Relaxed structures from a DFT study of SiH3(NMe2) adsorbed on Si(100)-(2×1), with one Cl on each dimer atom

They can include metastable forms and reference structures, such as a clean host or a free molecule. Learned potentials proposed many of the starting structures, and made any amorphous part.

A slab (C2Cl8H25NSi57), relaxed in r2SCAN+rVV10 with the first 32 atoms held:
93
Lattice="10.8715 0 0 0 10.8715 0 0 0 32" pbc="T T F"
H 0.805 0.805 5.004
H 6.24 0.804 5
H 1.913 1.913 5.004
H 7.35 1.914 5
H 3.523 3.523 5.004
H 8.958 3.522 5
H 4.63 4.63 5.004
H 10.068 4.632 5
H 0.804 6.24 5
H 6.241 6.241 5.004
H 7.348 7.348 5.004
H 1.914 7.35 5
H 3.522 8.958 5
H 8.959 8.959 5.004
H 4.632 10.068 5
H 10.066 10.066 5.004
Si 0 0 5.927
Si 5.436 0 5.927
Si 2.718 2.718 5.927
Si 8.154 2.718 5.927
Si 0 5.436 5.927
Si 5.436 5.436 5.927
Si 2.718 8.154 5.927
Si 8.154 8.154 5.927
Si 4.077 1.359 7.286
Si 9.513 1.359 7.286
Si 1.359 4.077 7.286
Si 6.795 4.077 7.286
Si 4.077 6.795 7.286
Si 9.513 6.795 7.286
Si 1.359 9.513 7.286
Si 6.795 9.513 7.286
Si 8.132 0.022 8.643
Si 5.458 2.696 8.643
Si 10.85 2.739 8.643
Si 8.176 5.414 8.641
Si 2.697 5.457 8.643
Si 0.022 8.133 8.643
Si 5.414 8.176 8.642
Si 2.74 10.85 8.642
Si 1.359 1.358 9.921
Si 4.078 4.076 9.923
Si 6.796 6.794 9.92
Si 9.513 9.513 9.923
Si 6.795 1.359 10.079
Si 9.511 4.076 10.076
Si 1.359 6.795 10.076
Si 4.077 9.514 10.076
Si 0 0.001 11.245
Si 2.718 2.715 11.243
Si 5.439 5.436 11.242
Si 8.152 8.153 11.243
Si 5.435 0.001 11.476
Si 8.153 2.718 11.476
Si 10.87 5.435 11.471
Si 2.718 8.155 11.471
Si 9.579 1.295 12.728
Si 4.011 1.425 12.729
Si 1.423 4.01 12.719
Si 6.728 4.142 12.728
Si 4.143 6.729 12.717
Si 9.446 6.859 12.722
Si 6.86 9.447 12.725
Si 1.294 9.578 12.724
Si 2.213 0.503 13.94
Si 0.505 2.218 13.941
Si 4.924 3.229 13.938
Si 3.214 4.939 13.93
Si 7.65 5.939 13.939
Si 5.938 7.648 13.934
Si 10.368 8.655 13.933
Si 8.658 10.367 13.938
Cl 0.02 2.726 15.876
Cl 5.411 2.745 15.882
Cl 8.149 5.45 15.877
Cl 2.707 5.461 15.854
Cl 5.44 8.142 15.874
Cl 10.865 8.143 15.865
Cl 2.704 10.868 15.877
Cl 8.164 10.863 15.874
H 3.05 8.158 17.836
H 4.459 6.175 18.261
H 10.772 6.064 18.354
H 1.405 8.187 18.483
C 2.419 7.83 18.672
H 1.267 4.079 18.791
N 2.439 6.386 18.783
H 3.736 4.758 19.031
C 3.76 5.849 19.041
Si 1.018 5.497 19.152
H 2.788 8.323 19.583
H 4.163 6.178 20.009
H 0.603 5.53 20.587

A slab (C2Cl8H25NSi57), relaxed in r2SCAN+rVV10 with the first 32 atoms held:
93
Lattice="10.8715 0 0 0 10.8715 0 0 0 32" pbc="T T F"
H 0.805 0.805 5.004
H 6.24 0.804 5
H 1.913 1.913 5.004
H 7.35 1.914 5
H 3.523 3.523 5.004
H 8.958 3.522 5
H 4.63 4.63 5.004
H 10.068 4.632 5
H 0.804 6.24 5
H 6.241 6.241 5.004
H 7.348 7.348 5.004
H 1.914 7.35 5
H 3.522 8.958 5
H 8.959 8.959 5.004
H 4.632 10.068 5
H 10.066 10.066 5.004
Si 0 0 5.927
Si 5.436 0 5.927
Si 2.718 2.718 5.927
Si 8.154 2.718 5.927
Si 0 5.436 5.927
Si 5.436 5.436 5.927
Si 2.718 8.154 5.927
Si 8.154 8.154 5.927
Si 4.077 1.359 7.286
Si 9.513 1.359 7.286
Si 1.359 4.077 7.286
Si 6.795 4.077 7.286
Si 4.077 6.795 7.286
Si 9.513 6.795 7.286
Si 1.359 9.513 7.286
Si 6.795 9.513 7.286
Si 8.132 0.022 8.644
Si 5.458 2.696 8.643
Si 10.85 2.74 8.643
Si 8.176 5.414 8.642
Si 2.696 5.458 8.643
Si 0.021 8.133 8.643
Si 5.415 8.176 8.642
Si 2.74 10.85 8.642
Si 1.359 1.359 9.921
Si 4.078 4.077 9.922
Si 6.797 6.795 9.92
Si 9.513 9.514 9.925
Si 6.795 1.36 10.078
Si 9.512 4.077 10.077
Si 1.358 6.795 10.077
Si 4.077 9.514 10.075
Si 0 0.002 11.246
Si 2.718 2.717 11.243
Si 5.439 5.436 11.241
Si 8.154 8.154 11.246
Si 5.436 0.001 11.474
Si 8.155 2.719 11.476
Si 10.869 5.436 11.473
Si 2.717 8.156 11.47
Si 9.579 1.296 12.729
Si 4.011 1.424 12.725
Si 1.423 4.011 12.72
Si 6.73 4.144 12.726
Si 4.143 6.731 12.714
Si 9.446 6.86 12.728
Si 6.86 9.448 12.725
Si 1.294 9.579 12.725
Si 2.215 0.504 13.941
Si 0.507 2.218 13.94
Si 4.926 3.228 13.932
Si 3.218 4.938 13.927
Si 7.645 5.943 13.941
Si 5.933 7.653 13.934
Si 10.37 8.657 13.939
Si 8.658 10.368 13.939
Cl 2.708 0.003 15.877
Cl 0.026 2.725 15.879
Cl 5.412 2.739 15.876
Cl 2.754 5.445 15.865
Cl 8.132 5.452 15.882
Cl 0.001 8.157 15.872
Cl 5.421 8.154 15.866
Cl 8.161 10.865 15.876
H 4.915 5.106 18.079
H 2.776 8.256 18.281
H 2.909 3.725 18.42
H 4.901 6.789 18.619
H 0.785 6.904 18.739
N 3.096 5.758 18.899
C 4.545 5.785 18.857
H 1.464 4.463 19.123
Si 2.187 7.192 19.135
C 2.554 4.443 19.171
H 4.994 5.481 19.813
H 2.847 4.064 20.16
H 2.159 7.713 20.535

A slab (C2Cl8H25NSi57), relaxed in r2SCAN+rVV10 with the first 32 atoms held:
93
Lattice="10.8715 0 0 0 10.8715 0 0 0 32" pbc="T T F"
H 0.805 0.805 5.004
H 6.24 0.804 5
H 1.913 1.913 5.004
H 7.35 1.914 5
H 3.523 3.523 5.004
H 8.958 3.522 5
H 4.63 4.63 5.004
H 10.068 4.632 5
H 0.804 6.24 5
H 6.241 6.241 5.004
H 7.348 7.348 5.004
H 1.914 7.35 5
H 3.522 8.958 5
H 8.959 8.959 5.004
H 4.632 10.068 5
H 10.066 10.066 5.004
Si 0 0 5.927
Si 5.436 0 5.927
Si 2.718 2.718 5.927
Si 8.154 2.718 5.927
Si 0 5.436 5.927
Si 5.436 5.436 5.927
Si 2.718 8.154 5.927
Si 8.154 8.154 5.927
Si 4.077 1.359 7.286
Si 9.513 1.359 7.286
Si 1.359 4.077 7.286
Si 6.795 4.077 7.286
Si 4.077 6.795 7.286
Si 9.513 6.795 7.286
Si 1.359 9.513 7.286
Si 6.795 9.513 7.286
Si 8.132 0.022 8.643
Si 5.457 2.696 8.642
Si 10.851 2.739 8.643
Si 8.176 5.415 8.643
Si 2.696 5.458 8.643
Si 0.022 8.132 8.642
Si 5.414 8.176 8.643
Si 2.74 10.85 8.643
Si 1.36 1.359 9.924
Si 4.077 4.077 9.922
Si 6.795 6.795 9.924
Si 9.513 9.512 9.922
Si 6.794 1.359 10.077
Si 9.514 4.077 10.077
Si 1.359 6.796 10.078
Si 4.077 9.513 10.079
Si 2.72 2.718 11.246
Si 5.435 5.436 11.244
Si 8.154 8.154 11.247
Si 0.001 10.87 11.244
Si 5.435 0 11.476
Si 8.153 2.718 11.472
Si 0.001 5.438 11.474
Si 2.717 8.155 11.477
Si 9.577 1.292 12.72
Si 4.011 1.424 12.729
Si 1.427 4.014 12.724
Si 6.729 4.142 12.723
Si 4.143 6.729 12.727
Si 9.448 6.861 12.728
Si 6.861 9.449 12.727
Si 1.294 9.58 12.73
Si 2.21 0.51 13.943
Si 0.498 2.22 13.93
Si 4.937 3.219 13.941
Si 3.227 4.929 13.939
Si 7.647 5.939 13.936
Si 5.939 7.652 13.938
Si 10.367 8.659 13.941
Si 8.657 10.371 13.943
Cl 2.696 0.026 15.885
Cl 8.168 0.005 15.876
Cl 5.441 2.728 15.875
Cl 10.845 2.731 15.854
Cl 2.739 5.418 15.881
Cl 8.13 5.437 15.874
Cl 5.443 8.149 15.874
Cl 10.862 8.157 15.878
H 0.198 5.4 17.376
H 8.489 2.676 17.879
H 1.381 3.239 18.316
C 10.684 5.471 18.403
H 9.751 6.037 18.372
N 10.471 4.172 19.006
H 0.537 6.048 18.992
Si 8.926 3.438 19.09
C 0.825 3.436 19.243
H 7.926 4.516 19.301
H 0.61 2.477 19.717
H 1.486 4.002 19.911
H 8.935 2.475 20.221

A slab (C2Cl8H25NSi57), relaxed in r2SCAN+rVV10 with the first 32 atoms held:
93
Lattice="10.8715 0 0 0 10.8715 0 0 0 32" pbc="T T F"
H 0.805 0.805 5.004
H 6.24 0.804 5
H 1.913 1.913 5.004
H 7.35 1.914 5
H 3.523 3.523 5.004
H 8.958 3.522 5
H 4.63 4.63 5.004
H 10.068 4.632 5
H 0.804 6.24 5
H 6.241 6.241 5.004
H 7.348 7.348 5.004
H 1.914 7.35 5
H 3.522 8.958 5
H 8.959 8.959 5.004
H 4.632 10.068 5
H 10.066 10.066 5.004
Si 0 0 5.927
Si 5.436 0 5.927
Si 2.718 2.718 5.927
Si 8.154 2.718 5.927
Si 0 5.436 5.927
Si 5.436 5.436 5.927
Si 2.718 8.154 5.927
Si 8.154 8.154 5.927
Si 4.077 1.359 7.286
Si 9.513 1.359 7.286
Si 1.359 4.077 7.286
Si 6.795 4.077 7.286
Si 4.077 6.795 7.286
Si 9.513 6.795 7.286
Si 1.359 9.513 7.286
Si 6.795 9.513 7.286
Si 8.132 0.022 8.644
Si 5.458 2.697 8.642
Si 10.85 2.74 8.643
Si 8.175 5.415 8.642
Si 2.696 5.458 8.643
Si 0.022 8.133 8.643
Si 5.414 8.176 8.643
Si 2.74 10.85 8.642
Si 1.361 1.359 9.922
Si 4.078 4.078 9.922
Si 6.794 6.795 9.922
Si 9.513 9.512 9.923
Si 6.793 1.359 10.078
Si 9.512 4.078 10.076
Si 1.359 6.797 10.078
Si 4.076 9.513 10.078
Si 0.002 -0.001 11.243
Si 2.721 2.718 11.243
Si 5.436 5.437 11.246
Si 8.153 8.153 11.245
Si 5.434 0.001 11.476
Si 8.152 2.72 11.472
Si -0.001 5.438 11.473
Si 2.718 8.156 11.477
Si 9.577 1.294 12.717
Si 4.01 1.425 12.729
Si 1.427 4.014 12.718
Si 6.728 4.143 12.727
Si 4.143 6.731 12.728
Si 9.445 6.86 12.726
Si 6.859 9.447 12.724
Si 1.293 9.58 12.73
Si 2.209 0.51 13.944
Si 0.498 2.223 13.928
Si 4.933 3.221 13.942
Si 3.221 4.932 13.939
Si 7.65 5.938 13.943
Si 5.941 7.652 13.941
Si 10.364 8.658 13.939
Si 8.656 10.373 13.933
Cl 10.857 2.759 15.849
Cl 2.699 0.021 15.885
Cl 8.158 0.026 15.86
Cl 5.435 2.728 15.875
Cl 2.722 5.429 15.873
Cl 8.141 5.434 15.877
Cl 10.853 8.148 15.875
Cl 5.448 8.156 15.876
H 10.715 10.706 17.534
H 8.059 2.514 17.769
H 0.566 1.206 18.39
C 10.821 0.315 18.517
H 8.486 9.776 18.546
Si 8.867 2.229 18.996
H 9.986 3.204 19.018
N 9.544 0.661 19.107
H 0.49 10.49 19.171
C 8.731 10.377 19.432
H 7.795 10.688 19.9
H 9.259 9.726 20.139
H 7.957 2.428 20.153
